Relaxed structures from a DFT study of ZnEt2 adsorbed on amorphous Si3N4 with 4.3 NH2 and 4.3 NH per nm²

They can include metastable forms and reference structures, such as a clean host or a free molecule. Learned potentials proposed many of the starting structures, and made any amorphous part.

A slab (H56N92Si62), relaxed in r2SCAN+rVV10 with the first 78 atoms held:
210
Lattice="14.8504 0 0 -0.2059 15.6823 0 0 0 26" pbc="T T F"
H 13.02 4.703 5
H 5.492 12.544 5
H 11.577 2.737 5.169
H 2.224 5.796 5.18
H 4.048 10.578 5.169
H 9.546 13.637 5.18
H 4.895 0.087 5.398
H 6.408 2.757 5.417
H 12.217 7.928 5.398
H 13.73 10.598 5.417
H 0.223 4.558 5.589
H 7.545 12.399 5.589
H 4.157 3.87 5.727
H 11.479 11.711 5.727
H 0.017 7.137 5.786
H 7.34 14.978 5.786
Si 12.192 3.86 5.898
Si 4.664 11.701 5.898
H 9.923 7.277 6.009
H 2.395 15.118 6.009
H 13.265 0.943 6.179
H 5.737 8.784 6.179
N 12.342 7.451 6.282
N 4.814 15.292 6.282
H 1.965 1.413 6.474
N 8.97 2.868 6.483
N 0.587 4.529 6.536
Si 2.178 5.07 6.478
H 9.287 9.254 6.474
N 1.441 10.709 6.483
N 7.909 12.37 6.536
Si 9.501 12.911 6.478
N 3.631 4.099 6.553
H 8.647 6.42 6.608
H 5.314 6.986 6.606
N 10.953 11.94 6.553
H 1.118 14.262 6.608
H 12.636 14.827 6.606
Si 7.124 2.7 6.714
N 10.98 4.927 6.706
Si 14.446 10.541 6.714
N 3.452 12.768 6.706
N 5.484 6.014 6.828
N 12.807 13.855 6.828
Si 10.975 6.671 6.867
Si 13.918 7.426 6.882
Si 3.447 14.512 6.867
Si 6.389 15.267 6.882
N 8.33 5.551 7.019
N 0.802 13.392 7.019
N 13.073 3.293 7.276
N 5.545 11.134 7.276
N 2.119 1.667 7.433
Si 9.514 4.366 7.401
N 9.441 9.508 7.433
Si 1.986 12.207 7.401
N 6.909 1.189 7.522
Si 13.011 1.568 7.501
N 14.232 9.03 7.522
Si 5.483 9.409 7.501
Si 4.238 5.205 7.707
Si 11.56 13.046 7.707
Si 14.318 4.451 7.774
Si 6.811 5.541 7.783
N 2.79 6.118 7.84
Si 6.79 12.292 7.774
Si 14.133 13.382 7.783
N 10.112 13.959 7.84
Si 9.845 1.893 7.914
N 6.641 3.792 7.904
Si 2.317 9.735 7.914
N 13.963 11.633 7.904
N 11.346 1.037 7.985
N 3.818 8.878 7.985
N 14.023 6.166 8.137
N 6.495 14.007 8.137
N 10.729 7.092 8.543
N 3.201 14.934 8.543
Si 3.139 1.027 8.628
N 14.388 1.168 8.56
Si 0.962 2.193 8.615
Si 10.461 8.867 8.628
N 6.86 9.009 8.56
Si 8.284 10.034 8.615
N 9.861 3.391 8.788
Si 2.902 7.545 8.838
N 2.334 11.232 8.788
Si 10.224 15.386 8.838
N 9.028 0.709 8.891
N 1.5 8.551 8.891
N 4.623 1.684 8.999
Si 5.543 3.096 9.039
N 0.449 3.791 8.995
N 11.945 9.525 8.998
Si 12.865 10.937 9.039
N 7.771 11.632 8.996
Si 7.382 1.084 9.216
Si 14.704 8.926 9.216
N 4.678 4.534 9.343
N 6.421 6.385 9.316
N 12 12.376 9.343
N 13.743 14.226 9.316
N 2.148 1.866 9.807
Si 13.798 6.344 9.823
N 9.47 9.707 9.807
Si 6.269 14.185 9.823
Si 14.514 0.032 9.897
Si 6.986 7.873 9.897
N 6.791 2.484 10.094
Si 11.022 6.259 10.101
N 14.113 10.325 10.094
Si 3.493 14.101 10.101
N 6.357 0.112 10.254
N 12.508 5.325 10.269
N 13.679 7.953 10.254
N 4.979 13.166 10.269
Si 10.185 3.417 10.451
Si 5.721 5.369 10.511
N 3.517 7.37 10.458
Si 2.656 11.258 10.451
Si 13.043 13.21 10.511
N 10.84 15.211 10.458
Si 4.926 1.013 10.615
Si 0.705 4.341 10.618
N 0.393 5.976 10.591
N 8.426 7.309 10.617
Si 12.248 8.854 10.615
Si 8.027 12.182 10.618
N 7.715 13.817 10.591
N 0.898 15.15 10.617
N 11.711 2.663 10.834
N 9.953 5.095 10.76
N 4.183 10.505 10.834
N 2.425 12.936 10.76
N 11.075 7.672 11.142
N 3.547 15.513 11.142
N 2.308 4.331 11.238
N 9.631 12.172 11.238
N 13.69 0.747 11.264
Si 11.939 0.948 11.274
Si 2.691 2.664 11.261
N 6.162 8.588 11.264
Si 4.411 8.789 11.274
Si 10.014 10.505 11.261
Si 12.739 3.984 11.398
N 7.163 4.752 11.379
Si 8.518 5.783 11.427
Si 5.211 11.825 11.398
N 14.485 12.594 11.378
Si 0.99 13.625 11.427
N 9.085 2.652 11.517
Si 7.447 3.068 11.541
Si 3.103 5.924 11.54
H 0.53 6.461 11.471
N 1.557 10.494 11.517
Si -0.082 10.909 11.541
Si 10.425 13.765 11.54
H 7.852 14.302 11.471
N 4.34 2.337 11.583
N 14.401 3.465 11.579
N 11.662 10.178 11.583
N 6.873 11.306 11.579
Si 2.143 0.118 11.841
Si 9.465 7.959 11.841
N 4.754 5.663 11.898
N 12.076 13.504 11.898
Si 14.695 1.883 12.223
H 9.497 2.062 12.231
Si 7.167 9.724 12.223
H 1.969 9.903 12.23
N 1.621 1.704 12.316
N 8.943 9.545 12.316
H 4.798 2.598 12.45
H 12.12 10.438 12.45
H 5.084 5.176 12.72
H 12.406 13.016 12.719
N 2.138 6.475 12.839
N 9.46 14.316 12.839
N 11.336 0.92 12.908
N 8.996 6.641 12.88
N 3.808 8.761 12.908
N 1.468 14.483 12.88
N 6.747 2.495 13.028
N 12.316 4.578 12.958
N 14.069 10.338 13.028
N 4.789 12.42 12.958
H 11.403 4.994 13.07
H 3.875 12.836 13.07
H 6.84 1.504 13.221
H 2.177 7.418 13.192
H 14.16 9.347 13.222
H 9.499 15.258 13.193
H 11.59 0.078 13.413
H 11.744 1.696 13.421
H 1.613 5.825 13.399
H 4.062 7.919 13.414
H 4.216 9.537 13.421
H 8.934 13.665 13.399
H 9.56 6.265 13.628
H 2.031 14.106 13.628
H 12.561 4 13.749
H 5.034 11.842 13.749
N 14.049 1.817 13.83
H 7.054 3.007 13.845
N 6.522 9.658 13.83
H 14.377 10.85 13.845
H 13.917 0.87 14.165
H 6.39 8.711 14.165
H 14.646 2.293 14.497
H 7.119 10.134 14.497

A slab (C4H66N92Si62Zn), relaxed in r2SCAN+rVV10 with the first 78 atoms held:
225
Lattice="14.8504 0 0 -0.2059 15.6823 0 0 0 33" pbc="T T F"
H 13.02 4.703 5
H 5.492 12.544 5
H 11.577 2.737 5.169
H 2.224 5.796 5.18
H 4.048 10.578 5.169
H 9.546 13.637 5.18
H 4.895 0.087 5.398
H 6.408 2.757 5.417
H 12.217 7.928 5.398
H 13.73 10.598 5.417
H 0.223 4.558 5.589
H 7.545 12.399 5.589
H 4.157 3.87 5.727
H 11.479 11.711 5.727
H 0.017 7.137 5.786
H 7.34 14.978 5.786
Si 12.192 3.86 5.898
Si 4.664 11.701 5.898
H 9.923 7.277 6.009
H 2.395 15.118 6.009
H 13.265 0.943 6.179
H 5.737 8.784 6.179
N 12.342 7.451 6.282
N 4.814 15.292 6.282
H 1.965 1.413 6.474
N 8.97 2.868 6.483
N 0.587 4.529 6.536
Si 2.178 5.07 6.478
H 9.287 9.254 6.474
N 1.441 10.709 6.483
N 7.909 12.37 6.536
Si 9.501 12.911 6.478
N 3.631 4.099 6.553
H 8.647 6.42 6.608
H 5.314 6.986 6.606
N 10.953 11.94 6.553
H 1.118 14.262 6.608
H 12.636 14.827 6.606
Si 7.124 2.7 6.714
N 10.98 4.927 6.706
Si 14.446 10.541 6.714
N 3.452 12.768 6.706
N 5.484 6.014 6.828
N 12.807 13.855 6.828
Si 10.975 6.671 6.867
Si 13.918 7.426 6.882
Si 3.447 14.512 6.867
Si 6.389 15.267 6.882
N 8.33 5.551 7.019
N 0.802 13.392 7.019
N 13.073 3.293 7.276
N 5.545 11.134 7.276
N 2.119 1.667 7.433
Si 9.514 4.366 7.401
N 9.441 9.508 7.433
Si 1.986 12.207 7.401
N 6.909 1.189 7.522
Si 13.011 1.568 7.501
N 14.232 9.03 7.522
Si 5.483 9.409 7.501
Si 4.238 5.205 7.707
Si 11.56 13.046 7.707
Si 14.318 4.451 7.774
Si 6.811 5.541 7.783
N 2.79 6.118 7.84
Si 6.79 12.292 7.774
Si 14.133 13.382 7.783
N 10.112 13.959 7.84
Si 9.845 1.893 7.914
N 6.641 3.792 7.904
Si 2.317 9.735 7.914
N 13.963 11.633 7.904
N 11.346 1.037 7.985
N 3.818 8.878 7.985
N 14.023 6.166 8.137
N 6.495 14.007 8.137
N 10.729 7.092 8.543
N 3.201 14.934 8.543
Si 3.139 1.026 8.628
N 14.388 1.168 8.557
Si 0.963 2.194 8.615
Si 10.462 8.87 8.627
N 6.86 9.009 8.56
Si 8.285 10.035 8.616
N 9.861 3.389 8.784
Si 2.904 7.546 8.839
N 2.333 11.233 8.787
Si 10.223 15.386 8.839
N 9.028 0.713 8.898
N 1.5 8.55 8.889
N 4.623 1.685 8.998
Si 5.543 3.097 9.041
N 0.444 3.789 8.999
N 11.947 9.525 9
Si 12.866 10.937 9.041
N 7.772 11.632 8.995
Si 7.379 1.085 9.217
Si 14.706 8.929 9.217
N 4.678 4.536 9.343
N 6.423 6.386 9.316
N 12 12.376 9.344
N 13.741 14.227 9.318
N 2.149 1.867 9.807
Si 13.805 6.348 9.822
N 9.472 9.708 9.807
Si 6.268 14.184 9.823
Si 14.513 0.032 9.895
Si 6.986 7.875 9.898
N 6.79 2.483 10.098
Si 11.019 6.262 10.1
N 14.114 10.326 10.095
Si 3.492 14.1 10.102
N 6.355 0.112 10.254
N 12.516 5.33 10.282
N 13.68 7.955 10.254
N 4.978 13.167 10.269
Si 10.163 3.418 10.444
Si 5.719 5.372 10.511
N 3.522 7.372 10.457
Si 2.656 11.258 10.45
Si 13.043 13.208 10.514
N 10.837 15.209 10.461
Si 4.925 1.014 10.615
Si 0.703 4.345 10.621
N 0.395 5.978 10.592
N 8.428 7.314 10.619
Si 12.251 8.857 10.617
Si 8.026 12.182 10.619
N 7.715 13.817 10.592
N 0.894 15.153 10.62
N 9.943 5.096 10.738
N 11.686 2.648 10.827
N 4.184 10.507 10.83
N 2.421 12.937 10.76
N 11.081 7.667 11.149
N 3.544 15.515 11.14
N 2.305 4.333 11.24
N 9.631 12.171 11.237
N 13.685 0.76 11.257
Si 11.936 0.935 11.277
Si 2.693 2.67 11.258
N 6.162 8.589 11.265
Si 4.412 8.792 11.276
Si 10.014 10.504 11.262
Si 12.718 3.946 11.356
N 7.162 4.756 11.377
Si 8.516 5.787 11.424
Si 5.211 11.825 11.4
N 14.484 12.592 11.383
Si 0.988 13.625 11.431
N 9.081 2.682 11.543
Si 3.104 5.93 11.546
H 0.564 6.469 11.466
N 1.558 10.487 11.511
Si -0.08 10.906 11.547
Si 10.423 13.761 11.546
H 7.847 14.296 11.476
N 4.338 2.338 11.584
Si 7.434 3.073 11.551
N 14.38 3.474 11.581
N 11.664 10.18 11.583
N 6.874 11.305 11.579
Si 2.141 0.12 11.84
Si 9.466 7.957 11.847
N 4.753 5.658 11.898
N 12.076 13.509 11.901
Si 14.701 1.884 12.221
H 9.465 2 12.187
Si 7.168 9.723 12.227
H 1.976 9.918 12.239
N 1.618 1.711 12.312
N 8.945 9.544 12.317
H 4.795 2.604 12.45
H 12.116 10.417 12.46
H 5.087 5.187 12.727
H 12.409 13.031 12.726
N 2.13 6.497 12.822
N 9.451 14.308 12.842
N 11.342 0.922 12.904
N 9.004 6.633 12.877
N 3.808 8.778 12.906
N 1.468 14.488 12.88
N 6.733 2.495 13.032
H 11.12 4.257 13.036
N 12.125 4.38 12.959
N 14.077 10.329 13.032
N 4.791 12.418 12.958
H 3.88 12.836 13.08
H 6.789 1.499 13.208
H 12.309 5.356 13.176
H 2.171 7.447 13.155
H 9.497 15.243 13.212
H 14.217 9.351 13.257
H 1.648 5.859 13.438
H 4.037 7.938 13.427
H 4.213 9.556 13.418
H 8.952 13.647 13.414
H 11.552 0.101 13.458
H 11.557 1.745 13.459
H 9.569 6.25 13.622
H 13.998 6.431 13.6
H 2.019 14.116 13.639
N 6.525 9.657 13.833
H 14.323 10.88 13.845
H 5.054 11.855 13.754
N 14.155 1.762 13.876
H 7.065 2.979 13.857
H 13.637 0.914 14.072
H 6.369 8.714 14.166
H 0.551 4.513 14.374
H 0.105 1.782 14.499
H 7.122 10.123 14.506
C 14.214 6.308 14.67
Zn 13.067 3.564 14.843
H 0.158 7.033 14.899
C 14.579 4.858 15.019
H 10.635 2.64 15.147
H 13.325 6.644 15.215
H 12.073 0.59 15.681
C 11.527 2.715 15.789
H 0.128 4.835 16.039
C 11.806 1.35 16.425
H 11.229 3.41 16.584
H 10.954 0.943 16.983
H 12.647 1.401 17.122

A slab (C4H66N92Si62Zn), relaxed in r2SCAN+rVV10 with the first 78 atoms held:
225
Lattice="14.8504 0 0 -0.2059 15.6823 0 0 0 33" pbc="T T F"
H 13.02 4.703 5
H 5.492 12.544 5
H 11.577 2.737 5.169
H 2.224 5.796 5.18
H 4.048 10.578 5.169
H 9.546 13.637 5.18
H 4.895 0.087 5.398
H 6.408 2.757 5.417
H 12.217 7.928 5.398
H 13.73 10.598 5.417
H 0.223 4.558 5.589
H 7.545 12.399 5.589
H 4.157 3.87 5.727
H 11.479 11.711 5.727
H 0.017 7.137 5.786
H 7.34 14.978 5.786
Si 12.192 3.86 5.898
Si 4.664 11.701 5.898
H 9.923 7.277 6.009
H 2.395 15.118 6.009
H 13.265 0.943 6.179
H 5.737 8.784 6.179
N 12.342 7.451 6.282
N 4.814 15.292 6.282
H 1.965 1.413 6.474
N 8.97 2.868 6.483
N 0.587 4.529 6.536
Si 2.178 5.07 6.478
H 9.287 9.254 6.474
N 1.441 10.709 6.483
N 7.909 12.37 6.536
Si 9.501 12.911 6.478
N 3.631 4.099 6.553
H 8.647 6.42 6.608
H 5.314 6.986 6.606
N 10.953 11.94 6.553
H 1.118 14.262 6.608
H 12.636 14.827 6.606
Si 7.124 2.7 6.714
N 10.98 4.927 6.706
Si 14.446 10.541 6.714
N 3.452 12.768 6.706
N 5.484 6.014 6.828
N 12.807 13.855 6.828
Si 10.975 6.671 6.867
Si 13.918 7.426 6.882
Si 3.447 14.512 6.867
Si 6.389 15.267 6.882
N 8.33 5.551 7.019
N 0.802 13.392 7.019
N 13.073 3.293 7.276
N 5.545 11.134 7.276
N 2.119 1.667 7.433
Si 9.514 4.366 7.401
N 9.441 9.508 7.433
Si 1.986 12.207 7.401
N 6.909 1.189 7.522
Si 13.011 1.568 7.501
N 14.232 9.03 7.522
Si 5.483 9.409 7.501
Si 4.238 5.205 7.707
Si 11.56 13.046 7.707
Si 14.318 4.451 7.774
Si 6.811 5.541 7.783
N 2.79 6.118 7.84
Si 6.79 12.292 7.774
Si 14.133 13.382 7.783
N 10.112 13.959 7.84
Si 9.845 1.893 7.914
N 6.641 3.792 7.904
Si 2.317 9.735 7.914
N 13.963 11.633 7.904
N 11.346 1.037 7.985
N 3.818 8.878 7.985
N 14.023 6.166 8.137
N 6.495 14.007 8.137
N 10.729 7.092 8.543
N 3.201 14.934 8.543
Si 3.14 1.027 8.629
N 14.389 1.175 8.563
Si 0.965 2.199 8.615
Si 10.449 8.86 8.638
N 6.852 9.004 8.562
Si 8.274 10.028 8.61
N 9.861 3.389 8.784
Si 2.898 7.545 8.84
N 2.325 11.233 8.787
Si 10.224 15.386 8.841
N 9.028 0.706 8.887
N 1.493 8.556 8.892
N 4.626 1.681 8.996
Si 5.542 3.095 9.038
N 0.45 3.795 8.995
N 11.927 9.54 9.012
Si 12.853 10.939 9.019
N 7.769 11.628 8.992
Si 7.384 1.083 9.216
Si 14.696 8.923 9.223
N 4.675 4.532 9.341
N 6.418 6.383 9.316
N 12.005 12.381 9.344
N 13.752 14.237 9.302
N 2.152 1.873 9.806
Si 13.798 6.338 9.824
N 9.443 9.688 9.809
Si 6.284 14.182 9.826
Si 14.52 0.04 9.895
Si 6.982 7.868 9.904
N 6.784 2.478 10.095
Si 11.019 6.277 10.108
N 14.036 10.308 10.147
Si 3.511 14.103 10.1
N 13.674 7.946 10.243
N 6.365 0.108 10.253
N 12.506 5.34 10.302
N 4.992 13.164 10.268
Si 10.187 3.421 10.446
Si 2.666 11.258 10.444
Si 5.72 5.364 10.511
N 3.508 7.372 10.46
Si 13.072 13.212 10.489
N 10.838 15.202 10.462
Si 4.938 1.018 10.614
Si 0.703 4.338 10.622
N 0.394 5.975 10.594
N 8.418 7.3 10.631
Si 12.273 8.887 10.632
Si 8.028 12.171 10.617
N 7.729 13.808 10.598
N 0.909 15.16 10.608
N 9.948 5.101 10.733
N 11.716 2.656 10.81
N 4.186 10.505 10.829
N 2.444 12.935 10.761
N 11.07 7.707 11.137
N 3.556 15.516 11.139
N 2.307 4.332 11.24
N 9.639 12.14 11.226
N 13.688 0.732 11.272
Si 11.935 0.95 11.272
Si 2.696 2.669 11.26
N 6.151 8.58 11.27
Si 4.402 8.787 11.277
Si 9.964 10.463 11.275
N 14.518 12.607 11.338
Si 12.724 3.972 11.405
N 7.158 4.744 11.374
Si 8.518 5.767 11.425
Si 5.217 11.823 11.4
Si 1.015 13.638 11.413
N 9.085 2.644 11.498
Si 7.448 3.062 11.541
Si 3.101 5.924 11.546
H 0.527 6.464 11.472
N 1.554 10.465 11.481
Si -0.064 10.932 11.548
Si 10.431 13.738 11.532
H 7.859 14.273 11.492
N 4.344 2.341 11.582
N 14.397 3.458 11.575
N 6.876 11.292 11.577
N 11.617 10.127 11.72
Si 2.153 0.127 11.837
H 12.09 11.02 11.822
N 4.752 5.662 11.895
Si 9.456 7.929 11.864
N 12.08 13.384 11.86
Si 14.698 1.879 12.229
Si 7.149 9.71 12.235
H 1.982 9.91 12.217
N 1.625 1.707 12.314
H 9.507 2.112 12.251
N 8.921 9.511 12.329
H 4.801 2.595 12.451
H 5.088 5.2 12.728
H 12.483 13.281 12.776
N 9.487 14.308 12.831
N 11.328 0.956 12.903
N 2.152 6.466 12.857
N 9.01 6.6 12.885
N 3.783 8.781 12.902
N 1.476 14.488 12.872
N 6.758 2.491 13.03
N 12.16 4.443 12.963
H 13.986 7.532 12.994
N 4.797 12.415 12.956
H 11.924 5.416 13.104
N 14.142 10.453 13.097
H 3.895 12.849 13.082
H 6.881 1.508 13.243
H 2.114 7.424 13.167
H 9.558 15.262 13.151
H 11.651 1.788 13.388
H 1.563 5.833 13.371
H 3.987 7.935 13.422
H 4.204 9.548 13.42
H 11.592 0.159 13.47
H 14.515 9.582 13.459
H 9.143 13.657 13.521
H 9.603 6.19 13.592
H 2.034 14.114 13.625
N 14.062 1.818 13.835
H 7.035 3.029 13.841
H 12.688 4.093 13.75
H 11.602 7.27 13.791
N 6.506 9.665 13.839
H 14.288 11.174 13.794
H 5.068 11.864 13.758
Zn 11.904 9.785 14.015
C 13.734 7.394 14.053
H 13.865 0.882 14.166
H 6.365 8.725 14.191
H 9.171 11.47 14.214
H 11.534 12.35 14.249
H 13.893 6.328 14.266
C 12.314 7.874 14.364
H 14.676 2.258 14.51
H 7.104 10.15 14.499
H 14.485 7.934 14.645
C 11.263 11.469 14.843
C 9.758 11.526 15.136
H 12.09 7.673 15.418
H 9.458 12.438 15.669
H 9.439 10.679 15.752
H 11.807 11.586 15.79

A slab (C4H66N92Si62Zn), relaxed in r2SCAN+rVV10 with the first 78 atoms held:
225
Lattice="14.8504 0 0 -0.2059 15.6823 0 0 0 33" pbc="T T F"
H 13.02 4.703 5
H 5.492 12.544 5
H 11.577 2.737 5.169
H 2.224 5.796 5.18
H 4.048 10.578 5.169
H 9.546 13.637 5.18
H 4.895 0.087 5.398
H 6.408 2.757 5.417
H 12.217 7.928 5.398
H 13.73 10.598 5.417
H 0.223 4.558 5.589
H 7.545 12.399 5.589
H 4.157 3.87 5.727
H 11.479 11.711 5.727
H 0.017 7.137 5.786
H 7.34 14.978 5.786
Si 12.192 3.86 5.898
Si 4.664 11.701 5.898
H 9.923 7.277 6.009
H 2.395 15.118 6.009
H 13.265 0.943 6.179
H 5.737 8.784 6.179
N 12.342 7.451 6.282
N 4.814 15.292 6.282
H 1.965 1.413 6.474
N 8.97 2.868 6.483
N 0.587 4.529 6.536
Si 2.178 5.07 6.478
H 9.287 9.254 6.474
N 1.441 10.709 6.483
N 7.909 12.37 6.536
Si 9.501 12.911 6.478
N 3.631 4.099 6.553
H 8.647 6.42 6.608
H 5.314 6.986 6.606
N 10.953 11.94 6.553
H 1.118 14.262 6.608
H 12.636 14.827 6.606
Si 7.124 2.7 6.714
N 10.98 4.927 6.706
Si 14.446 10.541 6.714
N 3.452 12.768 6.706
N 5.484 6.014 6.828
N 12.807 13.855 6.828
Si 10.975 6.671 6.867
Si 13.918 7.426 6.882
Si 3.447 14.512 6.867
Si 6.389 15.267 6.882
N 8.33 5.551 7.019
N 0.802 13.392 7.019
N 13.073 3.293 7.276
N 5.545 11.134 7.276
N 2.119 1.667 7.433
Si 9.514 4.366 7.401
N 9.441 9.508 7.433
Si 1.986 12.207 7.401
N 6.909 1.189 7.522
Si 13.011 1.568 7.501
N 14.232 9.03 7.522
Si 5.483 9.409 7.501
Si 4.238 5.205 7.707
Si 11.56 13.046 7.707
Si 14.318 4.451 7.774
Si 6.811 5.541 7.783
N 2.79 6.118 7.84
Si 6.79 12.292 7.774
Si 14.133 13.382 7.783
N 10.112 13.959 7.84
Si 9.845 1.893 7.914
N 6.641 3.792 7.904
Si 2.317 9.735 7.914
N 13.963 11.633 7.904
N 11.346 1.037 7.985
N 3.818 8.878 7.985
N 14.023 6.166 8.137
N 6.495 14.007 8.137
N 10.729 7.092 8.543
N 3.201 14.934 8.543
Si 3.127 1.019 8.639
N 14.382 1.162 8.561
Si 0.952 2.188 8.61
Si 10.463 8.868 8.627
N 6.861 9.013 8.559
Si 8.286 10.039 8.617
N 9.854 3.392 8.787
Si 2.903 7.546 8.843
N 2.323 11.234 8.783
Si 10.221 15.386 8.841
N 9.021 0.714 8.891
N 1.501 8.55 8.89
N 4.606 1.699 9.011
Si 5.532 3.097 9.019
N 0.447 3.787 8.993
N 11.95 9.522 8.995
Si 12.865 10.936 9.038
N 7.758 11.631 9.009
Si 7.373 1.08 9.222
Si 14.707 8.925 9.216
N 4.683 4.539 9.345
N 6.431 6.394 9.303
N 11.997 12.373 9.342
N 13.741 14.223 9.317
N 2.121 1.848 9.81
Si 13.813 6.341 9.827
N 9.477 9.716 9.803
Si 6.27 14.176 9.823
Si 14.513 0.026 9.902
Si 6.991 7.881 9.895
N 6.715 2.466 10.146
Si 11.04 6.261 10.1
N 14.11 10.32 10.094
Si 3.5 14.115 10.11
N 6.351 0.103 10.243
N 12.521 5.323 10.268
N 13.687 7.95 10.254
N 4.983 13.17 10.29
Si 10.196 3.416 10.443
Si 2.652 11.26 10.439
Si 5.753 5.367 10.489
N 3.517 7.363 10.463
Si 13.042 13.204 10.511
N 10.832 15.213 10.46
Si 4.953 1.046 10.632
Si 0.707 4.331 10.617
N 0.407 5.969 10.599
N 8.438 7.318 10.607
Si 12.259 8.858 10.613
Si 8.018 12.18 10.635
N 7.716 13.817 10.596
N 0.895 15.137 10.625
N 11.717 2.663 10.827
N 9.974 5.093 10.762
N 4.178 10.497 10.79
N 2.432 12.939 10.756
N 11.085 7.675 11.139
N 3.542 15.549 11.132
N 2.318 4.303 11.225
N 9.627 12.174 11.242
N 13.683 0.738 11.268
Si 11.934 0.946 11.275
Si 2.645 2.626 11.273
N 7.198 4.763 11.339
N 6.162 8.583 11.267
Si 4.407 8.795 11.276
Si 10.02 10.511 11.257
Si 12.746 3.982 11.4
Si 8.545 5.797 11.414
Si 5.186 11.794 11.405
N 14.482 12.585 11.376
Si 0.989 13.61 11.428
N 9.085 2.619 11.478
Si 7.467 3.088 11.548
Si 3.113 5.9 11.533
H 0.539 6.434 11.493
N 1.559 10.497 11.511
Si -0.082 10.902 11.543
Si 10.424 13.765 11.545
H 7.857 14.312 11.47
N 14.406 3.452 11.577
N 11.669 10.185 11.577
N 6.86 11.319 11.621
N 4.295 2.283 11.721
H 4.772 3.172 11.839
Si 9.475 7.97 11.835
Si 2.137 0.094 11.856
N 4.759 5.533 11.859
N 12.075 13.501 11.895
Si 14.68 1.87 12.234
H 9.513 2.068 12.216
Si 7.169 9.719 12.25
H 1.979 9.918 12.231
N 1.6 1.673 12.325
N 8.951 9.552 12.306
H 12.12 10.43 12.452
H 12.407 13.032 12.725
H 5.168 5.483 12.777
N 2.175 6.477 12.833
N 11.318 0.939 12.903
N 9.003 6.65 12.871
N 3.8 8.83 12.903
N 9.475 14.314 12.854
N 1.469 14.458 12.884
N 12.324 4.571 12.956
N 14.075 10.325 13.029
N 4.614 12.154 12.992
H 3.728 12.64 13.03
H 6.526 15.33 13.046
N 6.823 2.597 13.091
H 11.42 5 13.085
H 2.268 7.429 13.154
H 14.185 9.338 13.229
H 9.454 15.27 13.169
H 11.537 0.096 13.423
H 11.734 1.712 13.417
H 4.15 9.673 13.358
H 8.903 13.679 13.385
H 7.222 1.744 13.466
H 1.846 5.829 13.533
H 4.089 8.052 13.485
H 9.561 6.278 13.625
H 5.267 12.62 13.606
H 2.015 14.094 13.651
H 4.146 15.006 13.732
N 14.038 1.823 13.839
H 6.916 3.327 13.789
H 12.602 4.023 13.758
N 6.557 9.569 13.847
H 14.366 10.847 13.845
Zn 4.577 1.871 14.004
C 6.245 15.218 14.099
H 13.897 0.882 14.189
H 1.883 3.625 14.197
H 4.271 4.433 14.246
H 6.532 8.615 14.185
C 4.795 15.642 14.342
H 6.449 14.169 14.361
H 14.638 2.307 14.499
H 7.042 10.133 14.533
H 7.16 0.122 14.697
C 3.969 3.562 14.841
C 2.465 3.663 15.124
H 4.531 15.436 15.386
H 2.118 2.825 15.736
H 2.188 4.583 15.657
H 4.509 3.664 15.791
